Relaxed structures: P-4m2 AlInAs2(100) [zincblende (110)] on Fd-3m Gd2Ti2O7(110)

3 cells of AlInAs2(100) on 1 of Gd2Ti2O7(110), with [011] along [1-10]; the film is strained by −0.1% and −0.8% in the plane and +0.4% along its normal. The learned potential PET-MAD placed the film on the substrate, for up to three pairs of terminations. DFT then relaxed up to 6 Å on each side of the interface, with the rest of the substrate held and the rest of the film rigid, and the same atoms of each slab alone.

The strained slab of P-4m2 AlInAs2(100) [zincblende (110)] alone (18 Al, 36 As and 18 In atoms), relaxed in r2SCAN+rVV10:
72
Lattice="7.1646 0 0 0 10.1322 0 0 0 38.4" pbc="T T F"
As 5.816 2.852 7.515
As 3.427 6.229 7.515
As 1.039 9.607 7.515
Al 0.723 1.784 8.279
Al 5.5 5.161 8.279
Al 3.112 8.539 8.279
In 4.669 2.038 9.766
In 2.281 5.415 9.766
In 7.057 8.792 9.766
As 2.166 2.802 9.952
As 6.943 6.179 9.952
As 4.554 9.557 9.952
As 5.908 2.917 11.941
As 3.52 6.295 11.941
As 1.132 9.672 11.941
Al 1.046 2.012 12.008
Al 5.823 5.389 12.008
Al 3.435 8.767 12.008
In 4.639 2.025 14.059
As 2.143 2.788 14.057
In 2.251 5.402 14.059
As 6.919 6.166 14.057
In 7.027 8.78 14.059
As 4.531 9.543 14.057
Al 1.055 2.024 16.136
As 5.933 2.941 16.137
Al 5.832 5.402 16.136
As 3.545 6.319 16.137
Al 3.443 8.779 16.136
As 1.157 9.696 16.137
In 4.639 2.025 18.217
As 2.143 2.788 18.215
In 2.251 5.402 18.217
As 6.919 6.166 18.215
In 7.027 8.78 18.217
As 4.531 9.543 18.215
Al 1.055 2.024 20.293
As 5.933 2.941 20.295
Al 5.832 5.402 20.293
As 3.545 6.319 20.295
Al 3.443 8.779 20.293
As 1.157 9.696 20.295
In 4.639 2.025 22.374
As 2.143 2.788 22.372
In 2.251 5.402 22.374
As 6.919 6.166 22.372
In 7.027 8.78 22.374
As 4.531 9.543 22.372
Al 1.055 2.024 24.451
As 5.933 2.941 24.452
Al 5.832 5.402 24.451
As 3.545 6.319 24.452
Al 3.443 8.779 24.451
As 1.157 9.696 24.452
In 4.627 2.015 26.503
As 2.12 2.774 26.539
In 2.239 5.393 26.503
As 6.896 6.151 26.539
In 7.015 8.77 26.503
As 4.508 9.529 26.539
As 5.93 2.936 28.606
As 3.542 6.313 28.606
As 1.153 9.69 28.606
Al 1.055 2.021 28.673
Al 5.831 5.399 28.673
Al 3.443 8.776 28.673
In 4.281 1.77 30.213
In 1.892 5.147 30.213
In 6.669 8.525 30.213
As 1.96 2.661 30.869
As 6.736 6.038 30.869
As 4.348 9.416 30.869

The strained slab of P-4m2 AlInAs2(100) [zincblende (110)] alone (18 Al, 36 As and 18 In atoms), relaxed in r2SCAN+rVV10:
72
Lattice="7.1646 0 0 0 10.1322 0 0 0 38.4" pbc="T T F"
As 5.675 2.644 7.532
As 3.286 6.02 7.531
As 0.899 9.398 7.535
In 0.831 1.753 8.183
In 5.607 5.131 8.182
In 3.219 8.507 8.183
Al 4.773 2.001 9.725
Al 2.385 5.379 9.725
Al 7.16 8.755 9.726
As 2.481 2.914 9.796
As 0.093 6.29 9.795
As 4.869 9.669 9.795
In 1.175 1.998 11.898
As 5.832 2.759 11.858
In 5.953 5.375 11.898
As 3.445 6.134 11.859
In 3.564 8.752 11.897
As 1.056 9.512 11.858
Al 4.766 2.008 13.948
As 2.479 2.925 13.95
Al 2.378 5.386 13.948
As 0.091 6.303 13.95
Al 7.154 8.763 13.948
As 4.867 9.68 13.95
In 1.185 2.009 16.029
As 5.853 2.772 16.027
In 5.962 5.386 16.029
As 3.465 6.15 16.027
In 3.574 8.764 16.029
As 1.077 9.527 16.027
Al 4.766 2.008 18.105
As 2.479 2.925 18.107
Al 2.378 5.386 18.105
As 0.091 6.303 18.107
Al 7.154 8.763 18.105
As 4.867 9.68 18.107
In 1.185 2.009 20.187
As 5.853 2.772 20.184
In 5.962 5.386 20.187
As 3.465 6.15 20.184
In 3.574 8.764 20.187
As 1.077 9.527 20.184
Al 4.766 2.008 22.263
As 2.479 2.925 22.265
Al 2.378 5.386 22.263
As 0.091 6.303 22.265
Al 7.154 8.763 22.263
As 4.867 9.68 22.265
In 1.185 2.009 24.344
As 5.853 2.772 24.342
In 5.962 5.386 24.344
As 3.465 6.15 24.342
In 3.574 8.764 24.344
As 1.077 9.527 24.342
Al 4.753 1.994 26.391
Al 2.365 5.371 26.391
Al 7.142 8.749 26.391
As 2.46 2.904 26.453
As 0.071 6.282 26.453
As 4.848 9.659 26.453
As 5.876 2.785 28.439
As 3.488 6.163 28.439
As 1.099 9.54 28.439
In 1.213 2.022 28.627
In 5.99 5.4 28.627
In 3.602 8.777 28.627
Al 4.441 1.775 30.114
Al 2.053 5.152 30.114
Al 6.829 8.53 30.114
As 2.369 2.843 30.869
As 7.146 6.221 30.869
As 4.758 9.598 30.869
